Relaxed structures from a DFT study of these cases:
- bis(cyclopentadienyl)ruthenium adsorbed on a full inhibitor layer of butylphosphonic acid (bound by BuPO3H2 → PC4H10O3* + ½ H2; 5.4 per nm²) on bare Cu(111)
- the reaction RuCp2 → C10H9Ru* + H* (by C-H scission; RuCp2 = bis(cyclopentadienyl)ruthenium) at a full inhibitor layer of butylphosphonic acid (bound by BuPO3H2 → PC4H10O3* + ½ H2; 5.4 per nm²) on bare Cu(111)
- the reaction [C4H9O3P]H* + RuCp2 → [C4H9O3P]Ru(C5H5)* + CpH (RuCp2 = bis(cyclopentadienyl)ruthenium) at a full inhibitor layer of butylphosphonic acid (bound by BuPO3H2 → PC4H10O3* + ½ H2; 5.4 per nm²) on bare Cu(111)
- bis(cyclopentadienyl)ruthenium adsorbed on a full inhibitor layer of butylphosphonic acid (bound by BuPO3H2 → PC4H10O3* + ½ H2; 5.4 per nm²), less one molecule per cell, on bare Cu(111)
- the reaction [C4H9O3P]H* + RuCp2 → [C4H9O3P]Ru(C5H5)* + CpH (RuCp2 = bis(cyclopentadienyl)ruthenium) at a full inhibitor layer of butylphosphonic acid (bound by BuPO3H2 → PC4H10O3* + ½ H2; 5.4 per nm²), less one molecule per cell, on bare Cu(111)
- the reaction RuCp2 → C10H9Ru* + H* (by C-H scission; RuCp2 = bis(cyclopentadienyl)ruthenium) at a full inhibitor layer of butylphosphonic acid (bound by BuPO3H2 → PC4H10O3* + ½ H2; 5.4 per nm²), less one molecule per cell, on bare Cu(111)

They can include metastable forms and reference structures, such as a clean host or a free molecule. Learned potentials proposed many of the starting structures, and made any amorphous part.

A slab (C42Cu108H90O24P8Ru), relaxed in r2SCAN+rVV10 with the first 54 atoms held:
273
Lattice="13.0813 0 0 -6.5407 11.3288 0 0 0 32.5" pbc="T T F"
Cu 2.907 0 6
Cu 7.267 0 6
Cu 11.628 0 6
Cu 0.727 1.259 6
Cu 5.087 1.259 6
Cu 9.448 1.259 6
Cu -1.454 2.518 6
Cu 2.907 2.518 6
Cu 7.267 2.518 6
Cu 0.727 3.776 6
Cu 5.087 3.776 6
Cu 9.448 3.776 6
Cu -1.454 5.035 6
Cu 2.907 5.035 6
Cu 7.267 5.035 6
Cu -3.634 6.294 6
Cu 0.727 6.294 6
Cu 5.087 6.294 6
Cu -1.454 7.553 6
Cu 2.907 7.553 6
Cu 7.267 7.553 6
Cu -3.634 8.811 6
Cu 0.727 8.811 6
Cu 5.087 8.811 6
Cu -5.814 10.07 6
Cu -1.453 10.07 6
Cu 2.907 10.07 6
Cu 1.454 0 8.056
Cu 5.814 0 8.056
Cu 10.174 0 8.056
Cu -0.727 1.259 8.056
Cu 3.634 1.259 8.056
Cu 7.994 1.259 8.056
Cu 1.454 2.518 8.056
Cu 5.814 2.518 8.056
Cu 10.174 2.518 8.056
Cu -0.727 3.776 8.056
Cu 3.634 3.776 8.056
Cu 7.994 3.776 8.056
Cu -2.907 5.035 8.056
Cu 1.454 5.035 8.056
Cu 5.814 5.035 8.056
Cu -0.727 6.294 8.056
Cu 3.634 6.294 8.056
Cu 7.994 6.294 8.056
Cu -2.907 7.553 8.056
Cu 1.454 7.553 8.056
Cu 5.814 7.553 8.056
Cu -5.087 8.811 8.056
Cu -0.727 8.811 8.056
Cu 3.634 8.811 8.056
Cu -2.907 10.07 8.056
Cu 1.454 10.07 8.056
Cu 5.814 10.07 8.056
Cu 4.35 0.008 10.139
Cu 2.191 1.236 10.091
Cu 10.876 1.239 10.087
Cu -0.018 2.497 10.075
Cu 4.364 2.494 10.085
Cu 8.726 2.51 10.138
Cu 2.167 3.758 10.091
Cu 6.548 3.769 10.122
Cu -0.004 5 10.123
Cu 4.351 5.032 10.09
Cu 8.716 5.006 10.086
Cu -2.181 6.255 10.087
Cu 6.524 6.285 10.111
Cu -0.001 7.521 10.075
Cu 8.712 7.564 10.088
Cu -2.205 8.812 10.085
Cu 2.167 8.764 10.086
Cu 4.361 10.035 10.082
Cu -0.006 10.07 10.073
Cu 2.163 11.316 10.073
Cu 6.528 11.286 10.075
Cu 6.533 1.261 10.152
Cu 10.903 3.759 10.156
Cu 2.164 6.276 10.163
Cu 4.331 7.521 10.162
Cu 6.516 8.801 10.157
Cu -4.386 10.056 10.173
Cu 0.733 1.194 12.009
Cu -3.604 6.311 12.024
Cu -1.467 7.539 12.031
Cu 0.692 8.795 12.043
Cu 2.888 10.01 12.016
Cu 9.427 1.185 12.128
Cu 11.625 2.444 12.133
Cu 2.897 2.459 12.079
Cu 0.726 3.659 12.128
Cu 5.105 3.766 12.054
Cu 2.885 5.018 12.119
Cu 7.285 5.027 12.126
Cu 7.271 7.574 12.112
Cu -1.446 10.067 12.081
Cu 0.739 11.303 12.136
Cu 5.041 11.264 12.057
Cu 2.906 0 12.183
Cu 5.131 1.237 12.238
Cu 7.283 2.545 12.174
Cu 9.506 3.744 12.202
Cu -1.455 5.011 12.205
Cu 0.696 6.236 12.168
Cu 5.091 6.245 12.182
Cu -3.604 8.807 12.204
Cu 5.037 8.766 12.184
Cu 2.827 7.513 12.29
Cu 7.231 10.048 12.263
O 3.639 3.545 13.66
O 8.264 6.117 13.695
O 11.761 0.892 13.808
O -0.354 5.633 13.922
O 0.179 9.201 13.896
O 2.769 0.043 14.137
O 8.653 0.438 14.06
O 7.669 2.759 14.092
O 4.497 8.574 14.088
O 0.649 3.329 14.158
O 10.016 4.398 14.246
O 5.252 6.155 14.219
O -3.126 8.925 14.213
O 5.133 1.632 14.313
O 1.955 7.453 14.342
O 6.789 10.3 14.305
P 4.406 2.873 14.822
P 9.2 5.574 14.796
H -2.996 7.615 14.85
P 12.575 0.166 14.888
P 8.348 1.687 14.918
P 0.317 4.639 14.879
H 5.372 4.833 14.929
P 5.143 7.502 14.946
P 1.104 8.584 14.937
H 6.73 8.919 14.944
H 2.153 10.479 14.93
H 5.011 0.262 15.004
H 0.596 2.034 14.967
H 9.921 3.116 15.001
H 1.825 6.181 14.974
P -3.184 10.26 14.976
O -2.908 6.69 15.288
O 5.388 3.936 15.415
O 1.626 5.279 15.449
O 6.583 8.001 15.36
O -1.743 10.701 15.439
O 0.467 1.208 15.542
O 9.685 2.264 15.509
O 2.045 9.686 15.545
H 2.606 1.746 15.848
H 4.282 10.267 15.889
H -1.426 3.526 15.993
H 7.535 4.364 15.953
H -0.542 7.257 15.986
H 6.723 0.431 16.115
C 3.318 2.499 16.184
C 8.227 5.16 16.234
H 3.385 6.634 16.224
C -0.703 4.278 16.311
C 0.109 8.066 16.331
H -4.971 9.449 16.266
C 4.986 11.018 16.255
C 7.406 1.237 16.385
H 2.768 3.429 16.356
H 7.629 6.063 16.4
H 10.95 0.595 16.467
H -1.269 5.186 16.54
C 4.254 7.239 16.483
H -0.54 8.932 16.498
C -4.064 9.995 16.514
H 6.793 2.116 16.612
H 3.872 8.212 16.804
H -4.376 10.979 16.875
H -2.851 8.325 17.182
H 4.522 1.097 17.317
H 0.65 2.902 17.281
H 9.586 3.896 17.337
H 5.469 5.62 17.255
H 6.193 9.584 17.339
H 2.29 11.283 17.374
C 4.019 2.057 17.47
C 0.045 3.771 17.545
C 9.007 4.808 17.498
H 1.46 6.815 17.464
C 5.706 10.546 17.519
C 8.225 0.832 17.609
C 5.022 6.553 17.613
C 0.844 7.704 17.619
C -3.305 9.23 17.599
H 4.795 2.782 17.743
H 9.725 5.604 17.726
H 6.498 11.256 17.783
H 8.92 1.636 17.875
H 0.734 4.542 17.911
H 5.848 7.192 17.948
H 1.525 8.518 17.894
H -2.484 9.845 17.987
H 11.436 2.65 18.241
H 2.196 1.286 18.31
H 8.006 8.252 18.294
H 7.3 3.881 18.413
H 3.277 5.606 18.417
H 3.915 9.757 18.41
H -0.836 6.666 18.469
H 0.075 11.065 18.528
C 3.025 1.935 18.619
C -0.932 3.379 18.648
C 8.071 4.614 18.686
C -4.253 8.835 18.728
C 4.745 10.416 18.694
C 7.335 0.518 18.808
H 2.579 2.917 18.809
C 4.094 6.24 18.784
C -0.131 7.455 18.763
H 10.835 0.065 18.893
H -1.525 4.255 18.931
H 7.538 5.552 18.875
H -0.739 8.353 18.916
H 6.735 1.403 19.053
H 3.623 7.168 19.129
H -4.712 9.739 19.145
H -3.146 7.114 19.438
H 0.274 1.872 19.639
H 5.221 4.594 19.638
H 4.066 0.398 19.744
H 9.274 3.197 19.805
C -3.591 8.03 19.835
H 5.844 8.898 19.792
H 2.1 10.453 19.837
C 3.651 1.399 19.895
C -0.26 2.794 19.882
C 4.787 5.548 19.949
H 1.133 6.148 19.947
C 8.136 0.075 20.026
C 8.783 4.163 19.953
C 5.409 9.888 19.957
C 0.559 7.071 20.064
H 4.467 2.042 20.231
H 8.909 0.811 20.27
H 0.466 3.494 20.307
H 9.552 4.88 20.251
H -2.796 8.595 20.324
H 6.215 10.551 20.284
H 5.599 6.162 20.351
H 1.256 7.853 20.379
H -4.312 7.744 20.606
H 2.923 1.34 20.707
H -0.992 2.562 20.659
H 8.087 4.062 20.789
H 4.088 5.349 20.764
H 4.693 9.805 20.779
H -0.161 6.924 20.872
H -1.006 10.102 20.908
H 0.963 11.289 20.907
H 6.503 2.247 21.329
C -1.174 10.026 21.972
H -3.319 10.628 22.192
C 6.36 2.155 22.395
H 4.222 2.758 22.68
H 0.812 9.336 22.743
C -2.398 10.307 22.653
C -0.209 9.62 22.945
H 8.368 1.467 23.105
C 5.153 2.424 23.111
C 7.35 1.74 23.337
Ru 5.692 0.328 23.376
C -2.19 10.075 24.047
C -0.837 9.652 24.227
C 5.399 2.174 24.496
C 6.756 1.752 24.635
H -2.926 10.197 24.826
H -0.372 9.398 25.167
H 4.684 2.287 25.296
H 7.247 1.49 25.56

A slab (C42Cu108H90O24P8Ru), relaxed in r2SCAN+rVV10 with the first 54 atoms held:
273
Lattice="13.0813 0 0 -6.5407 11.3288 0 0 0 32.5" pbc="T T F"
Cu 2.907 0 6
Cu 7.267 0 6
Cu 11.628 0 6
Cu 0.727 1.259 6
Cu 5.087 1.259 6
Cu 9.448 1.259 6
Cu -1.454 2.518 6
Cu 2.907 2.518 6
Cu 7.267 2.518 6
Cu 0.727 3.776 6
Cu 5.087 3.776 6
Cu 9.448 3.776 6
Cu -1.454 5.035 6
Cu 2.907 5.035 6
Cu 7.267 5.035 6
Cu -3.634 6.294 6
Cu 0.727 6.294 6
Cu 5.087 6.294 6
Cu -1.454 7.553 6
Cu 2.907 7.553 6
Cu 7.267 7.553 6
Cu -3.634 8.811 6
Cu 0.727 8.811 6
Cu 5.087 8.811 6
Cu -5.814 10.07 6
Cu -1.453 10.07 6
Cu 2.907 10.07 6
Cu 1.454 0 8.056
Cu 5.814 0 8.056
Cu 10.174 0 8.056
Cu -0.727 1.259 8.056
Cu 3.634 1.259 8.056
Cu 7.994 1.259 8.056
Cu 1.454 2.518 8.056
Cu 5.814 2.518 8.056
Cu 10.174 2.518 8.056
Cu -0.727 3.776 8.056
Cu 3.634 3.776 8.056
Cu 7.994 3.776 8.056
Cu -2.907 5.035 8.056
Cu 1.454 5.035 8.056
Cu 5.814 5.035 8.056
Cu -0.727 6.294 8.056
Cu 3.634 6.294 8.056
Cu 7.994 6.294 8.056
Cu -2.907 7.553 8.056
Cu 1.454 7.553 8.056
Cu 5.814 7.553 8.056
Cu -5.087 8.811 8.056
Cu -0.727 8.811 8.056
Cu 3.634 8.811 8.056
Cu -2.907 10.07 8.056
Cu 1.454 10.07 8.056
Cu 5.814 10.07 8.056
Cu 4.35 0.006 10.147
Cu 2.193 1.236 10.087
Cu 10.879 1.244 10.079
Cu -0.017 2.5 10.072
Cu 4.365 2.494 10.083
Cu 8.724 2.519 10.132
Cu 2.168 3.76 10.09
Cu 6.546 3.774 10.117
Cu 0.001 5.005 10.122
Cu 4.35 5.033 10.089
Cu 8.718 5.013 10.084
Cu -2.175 6.266 10.093
Cu 6.525 6.288 10.109
Cu -0.002 7.522 10.076
Cu -4.368 7.568 10.088
Cu -2.201 8.815 10.097
Cu 2.169 8.767 10.088
Cu 4.361 10.038 10.079
Cu -0.003 10.078 10.083
Cu 2.162 11.32 10.073
Cu 6.529 11.286 10.073
Cu 6.533 1.261 10.157
Cu 10.904 3.766 10.153
Cu 2.167 6.279 10.17
Cu 4.333 7.523 10.158
Cu 6.517 8.802 10.159
Cu -4.386 10.056 10.175
Cu 0.73 1.191 12.004
Cu -3.599 6.315 12.025
Cu 0.713 8.804 12.039
Cu 2.889 10.018 12.018
Cu 5.036 11.272 12.049
Cu 9.43 1.205 12.106
Cu 11.625 2.446 12.128
Cu 2.894 2.454 12.071
Cu 0.726 3.656 12.124
Cu 5.098 3.761 12.053
Cu 2.885 5.014 12.125
Cu 7.28 5.028 12.119
Cu -1.457 7.546 12.054
Cu 7.268 7.574 12.114
Cu -1.436 10.079 12.099
Cu 5.124 1.241 12.243
Cu 7.281 2.557 12.164
Cu 9.509 3.751 12.202
Cu -1.451 5.015 12.196
Cu 0.707 6.231 12.175
Cu 5.087 6.24 12.176
Cu -3.606 8.809 12.211
Cu 5.036 8.766 12.181
Cu -3.64 11.323 12.187
Cu 0.75 11.318 12.163
Cu 2.833 7.514 12.299
Cu 7.218 10.049 12.265
O 3.588 3.542 13.665
O 8.23 6.105 13.68
O 11.661 0.867 13.82
O -0.408 5.568 13.921
O -0.012 8.989 13.865
O 8.445 0.393 14.047
O 2.685 0.029 14.138
O 7.563 2.755 14.099
O 4.416 8.515 14.066
O 0.607 3.269 14.15
O 9.938 4.344 14.248
O 5.223 6.118 14.214
O -3.269 8.895 14.241
O 5.055 1.612 14.322
O 6.699 10.276 14.299
O 1.87 7.379 14.364
P 4.334 2.856 14.831
P 9.15 5.543 14.785
P 12.475 0.132 14.893
P 8.212 1.656 14.911
P 0.253 4.569 14.88
H 5.321 4.8 14.941
P 5.082 7.463 14.938
H -3.064 7.58 14.858
P 0.956 8.475 14.928
H 6.655 8.904 14.941
H 1.925 10.435 14.886
H 4.93 0.227 14.987
H 0.523 1.977 14.976
H 9.826 3.04 14.98
H 1.748 6.119 14.998
P -3.276 10.243 14.98
O -2.93 6.643 15.258
O 5.313 3.912 15.442
O 6.508 7.988 15.361
O -1.811 10.653 15.399
O 9.585 2.18 15.469
O 1.544 5.217 15.478
O 1.84 9.638 15.501
O 0.364 1.167 15.562
H 2.515 1.741 15.839
H 7.443 4.392 15.933
H 4.166 10.233 15.87
H -1.485 3.414 15.963
H -0.644 7.128 16.023
H 6.57 0.466 16.152
C 3.236 2.482 16.184
C 8.163 5.159 16.221
H 3.325 6.574 16.203
C 4.877 10.971 16.249
C -0.787 4.185 16.292
C -0.009 7.958 16.342
H -5.088 9.558 16.304
C 7.293 1.242 16.403
H 2.698 3.417 16.365
H 7.601 6.082 16.399
H 10.849 0.55 16.47
H -1.379 5.079 16.508
C 4.183 7.191 16.468
H -0.678 8.811 16.5
C -4.135 10.027 16.537
H 6.726 2.145 16.649
H 3.784 8.16 16.785
H -4.362 11.026 16.919
H -3.032 8.261 17.152
H 4.402 1.043 17.312
H 0.584 2.851 17.295
H 9.473 3.826 17.306
H 5.416 5.593 17.252
H 6.059 9.509 17.325
H 2.147 11.222 17.35
C 3.928 2.018 17.468
C -0.051 3.703 17.544
C 8.932 4.759 17.479
H 1.391 6.768 17.479
C 5.589 10.479 17.511
C 8.125 0.795 17.604
C 4.952 6.518 17.606
C 0.748 7.639 17.628
C -3.408 9.191 17.592
H 4.727 2.718 17.739
H 9.683 5.522 17.715
H 6.394 11.173 17.778
H 8.859 1.567 17.859
H 0.607 4.494 17.921
H 1.406 8.478 17.887
H 5.764 7.168 17.95
H -2.534 9.738 17.965
H 11.353 2.542 18.205
H 2.075 1.325 18.31
H 7.858 8.332 18.325
H 7.194 3.887 18.387
H 3.206 5.553 18.387
H 3.788 9.713 18.4
H -0.9 6.568 18.5
H -0.049 11.088 18.548
C 2.937 1.926 18.623
C -1.04 3.286 18.627
C 7.989 4.591 18.666
C -4.35 8.847 18.743
C 4.627 10.359 18.685
C 7.246 0.511 18.818
H 2.541 2.926 18.832
C 4.016 6.189 18.766
C -0.21 7.373 18.784
H 10.73 0.014 18.886
H -1.658 4.148 18.898
H 7.489 5.545 18.86
H -0.835 8.259 18.94
H 6.684 1.419 19.074
H 3.537 7.111 19.117
H -4.732 9.775 19.187
H -3.339 7.045 19.388
H 0.18 1.808 19.644
H 5.141 4.539 19.616
H 3.899 0.313 19.707
H 9.144 3.128 19.777
C -3.715 7.977 19.817
H 5.705 8.826 19.781
H 1.973 10.397 19.824
C 3.546 1.334 19.882
C -0.379 2.718 19.874
C 8.682 4.107 19.931
C 4.704 5.49 19.931
C 5.283 9.821 19.948
C 8.045 0.036 20.024
H 1.093 6.097 19.958
C 0.503 7.009 20.078
H 4.404 1.919 20.22
H 9.472 4.798 20.239
H 8.845 0.742 20.264
H 0.323 3.435 20.31
H 5.511 6.102 20.343
H -2.876 8.479 20.3
H 6.097 10.473 20.276
H 1.188 7.806 20.382
H -1.12 2.472 20.637
H -4.436 7.718 20.597
H 2.827 1.302 20.703
H 3.999 5.282 20.74
H 7.979 4.021 20.763
H 4.565 9.746 20.769
H -1.127 10.09 20.848
H -0.205 6.851 20.895
H 0.877 11.266 20.911
H 6.411 2.225 21.346
C -1.295 9.995 21.91
H -3.442 10.591 22.142
C 6.257 2.108 22.407
C -2.52 10.263 22.597
H 4.119 2.716 22.687
H 0.69 9.287 22.669
C -0.331 9.569 22.875
H 8.256 1.397 23.121
C 5.045 2.367 23.118
Ru 5.571 0.266 23.347
C 7.237 1.668 23.349
C -2.312 10.005 23.986
C -0.96 9.577 24.159
C 5.275 2.088 24.5
C 6.63 1.657 24.643
H -3.048 10.112 24.768
H -0.495 9.304 25.094
H 4.554 2.187 25.296
H 7.111 1.374 25.566

A slab (C38Cu108H80O21P7Ru), relaxed in r2SCAN+rVV10 with the first 54 atoms held:
255
Lattice="13.0813 0 0 -6.5407 11.3288 0 0 0 32.5" pbc="T T F"
Cu 2.907 0 6
Cu 7.267 0 6
Cu 11.628 0 6
Cu 0.727 1.259 6
Cu 5.087 1.259 6
Cu 9.448 1.259 6
Cu -1.454 2.518 6
Cu 2.907 2.518 6
Cu 7.267 2.518 6
Cu 0.727 3.776 6
Cu 5.087 3.776 6
Cu 9.448 3.776 6
Cu -1.454 5.035 6
Cu 2.907 5.035 6
Cu 7.267 5.035 6
Cu -3.634 6.294 6
Cu 0.727 6.294 6
Cu 5.087 6.294 6
Cu -1.454 7.553 6
Cu 2.907 7.553 6
Cu 7.267 7.553 6
Cu -3.634 8.811 6
Cu 0.727 8.811 6
Cu 5.087 8.811 6
Cu -5.814 10.07 6
Cu -1.453 10.07 6
Cu 2.907 10.07 6
Cu 1.454 0 8.056
Cu 5.814 0 8.056
Cu 10.174 0 8.056
Cu -0.727 1.259 8.056
Cu 3.634 1.259 8.056
Cu 7.994 1.259 8.056
Cu 1.454 2.518 8.056
Cu 5.814 2.518 8.056
Cu 10.174 2.518 8.056
Cu -0.727 3.776 8.056
Cu 3.634 3.776 8.056
Cu 7.994 3.776 8.056
Cu -2.907 5.035 8.056
Cu 1.454 5.035 8.056
Cu 5.814 5.035 8.056
Cu -0.727 6.294 8.056
Cu 3.634 6.294 8.056
Cu 7.994 6.294 8.056
Cu -2.907 7.553 8.056
Cu 1.454 7.553 8.056
Cu 5.814 7.553 8.056
Cu -5.087 8.811 8.056
Cu -0.727 8.811 8.056
Cu 3.634 8.811 8.056
Cu -2.907 10.07 8.056
Cu 1.454 10.07 8.056
Cu 5.814 10.07 8.056
Cu 4.345 0.001 10.088
Cu 2.178 1.242 10.138
Cu 6.537 1.236 10.095
Cu 10.9 1.229 10.093
Cu 0 2.513 10.087
Cu 4.338 2.509 10.081
Cu 8.734 2.488 10.122
Cu 2.163 3.753 10.128
Cu 6.544 3.763 10.093
Cu 10.897 3.768 10.116
Cu 0.005 5.039 10.112
Cu 4.352 5.024 10.109
Cu 8.722 4.992 10.096
Cu -2.181 6.278 10.14
Cu 2.159 6.293 10.101
Cu 6.524 6.262 10.097
Cu -0.03 7.54 10.107
Cu 4.371 7.526 10.119
Cu 8.711 7.516 10.066
Cu -2.184 8.794 10.08
Cu 2.19 8.813 10.102
Cu 6.513 8.811 10.129
Cu -4.381 10.055 10.104
Cu -0.02 10.071 10.097
Cu 4.356 10.057 10.14
Cu 2.158 11.308 10.11
Cu 6.542 11.303 10.102
Cu -3.673 8.745 12.043
Cu 5.062 1.245 12.078
Cu 9.454 1.208 12.132
Cu 0.755 1.254 12.1
Cu 7.297 2.492 12.087
Cu 11.621 2.49 12.074
Cu 0.712 3.776 12.141
Cu 5.079 3.769 12.075
Cu 2.891 5.04 12.1
Cu 7.268 4.991 12.12
Cu 9.446 6.246 12.094
Cu 7.245 7.532 12.056
Cu 2.897 7.556 12.104
Cu 0.718 8.832 12.071
Cu -1.47 10.067 12.077
Cu -3.646 11.294 12.146
Cu 5.119 11.302 12.125
Cu 2.886 2.514 12.196
Cu 9.481 3.681 12.201
Cu -1.45 5.009 12.153
Cu 5.083 6.237 12.189
Cu 0.735 6.374 12.155
Cu -1.476 7.556 12.194
Cu 5.07 8.782 12.198
Cu 2.887 10.044 12.169
Cu 7.288 10.002 12.207
Cu 0.673 11.308 12.176
O 5.583 2.441 13.729
O -0.407 0.985 13.791
O 8.28 5.86 13.788
O 9.643 0.007 13.888
O -2.55 10.425 13.882
O -0.117 4.185 13.968
O 0.579 6.65 14.15
O -2.294 7.91 14.1
O 4.397 8.561 14.117
O 5.194 6.144 14.236
O 0.601 11.241 14.248
O 9.324 3.6 14.293
O -5.797 10.117 14.29
O 3.147 2.478 14.401
H 2.398 3.908 14.733
O 2.172 4.869 14.838
P 9.008 4.995 14.829
P 0.633 5.264 14.756
H -2.561 6.598 14.803
P -2.232 9.261 14.825
P 0.268 0.125 14.866
P 8.506 0.139 14.908
P 4.602 2.641 14.891
H 4.932 4.871 14.949
H -0.256 10.167 14.937
H 2.087 1.438 15.004
H 8.882 2.323 15.045
P 5.043 7.482 14.972
H 6.786 8.793 14.98
O -2.746 5.708 15.258
O -0.815 9.489 15.449
O 4.817 4.038 15.541
O 6.458 7.974 15.472
O 1.445 0.902 15.556
O 8.582 1.537 15.614
H -4.288 8.772 15.839
H 1.836 9.319 15.843
H 4.951 10.446 15.795
H 4.779 0.516 15.884
H 7.125 4.292 16.053
H 3.23 6.574 16.122
C 4.935 1.534 16.246
C -3.357 9.202 16.217
C 5.671 11.158 16.209
C 8.016 4.874 16.308
C 2.118 10.294 16.255
H 11.673 0.765 16.394
H -1.15 3.546 16.442
H 6.003 1.635 16.47
C 0.076 5.302 16.464
H 7.677 5.893 16.53
H -0.782 5.973 16.525
C 4.078 7.183 16.454
H -3.584 10.235 16.501
H 3.172 10.24 16.527
H 0.529 3.21 16.819
H 3.674 8.142 16.783
C -0.287 3.921 17.004
H 0.891 5.754 17.042
H -2.61 7.378 17.11
H 3.017 1.729 17.222
H 9.122 3.271 17.248
H 0.245 10.813 17.215
H 5.324 5.599 17.255
H 6.897 9.727 17.268
C -2.849 8.401 17.417
C 4.077 1.83 17.477
C 8.742 4.264 17.507
C 1.285 10.63 17.495
C 6.316 10.627 17.489
C 4.808 6.495 17.608
H 4.226 2.87 17.788
H 9.613 4.879 17.759
H -1.918 8.839 17.792
H 0.486 0.04 17.87
H 8.202 0.23 17.939
H 5.576 7.166 18.012
H 8.267 7.918 18.134
H 0.934 8.592 18.076
H 4.654 9.477 18.211
H 3.069 5.438 18.269
H -2.219 11.19 18.306
H 6.935 3.569 18.427
H 11.106 2.279 18.48
C -0.602 3.952 18.493
C -3.89 8.358 18.53
C 1.324 9.511 18.532
C 4.403 0.903 18.64
C 5.285 10.3 18.564
C 7.82 4.151 18.714
H -1.366 4.717 18.681
C 3.828 6.099 18.707
H 4.617 11.158 18.704
H 2.366 9.304 18.804
H -4.144 9.383 18.826
H 5.449 1.044 18.935
H -0.312 1.842 18.873
C -1.08 2.607 19.015
H 7.454 5.149 18.981
H 0.286 4.266 19.053
H 3.294 6.994 19.051
H -3.187 6.539 19.467
H -0.531 9.993 19.546
H 2.444 0.942 19.558
H 5.006 4.496 19.566
H 8.813 2.486 19.685
C -3.418 7.572 19.743
C 3.486 1.137 19.83
H 6.565 9.042 19.782
C 0.526 9.849 19.784
C 8.492 3.505 19.917
C 4.485 5.401 19.889
H 1.284 6.102 19.861
C 5.919 9.917 19.893
H -1.322 2.646 20.079
H 3.548 2.176 20.167
H 9.38 4.067 20.221
H -2.511 8.012 20.166
H 0.888 10.777 20.238
H 6.534 10.733 20.283
H 5.225 6.05 20.369
H -4.176 7.544 20.529
H 0.596 9.058 20.532
H 3.746 5.115 20.641
H 5.163 9.681 20.645
H 3.736 0.494 20.676
H 7.817 3.457 20.774
H -1.237 5.975 20.8
C 0.964 6.371 20.855
H 1.232 2.564 20.968
C -0.374 6.313 21.35
H 2.865 7.039 21.836
C 1.801 6.871 21.9
C 1.188 2.914 21.987
H -0.991 2.754 22.482
H 3.327 3.386 22.458
Ru 0.881 5 22.547
C -0.366 6.78 22.7
C 0.01 3.016 22.787
C 2.296 3.353 22.775
C 0.978 7.123 23.04
H -1.224 6.859 23.349
H 1.314 7.508 23.991
C 0.389 3.52 24.068
C 1.802 3.729 24.061
H -0.276 3.707 24.897
H 2.392 4.1 24.884
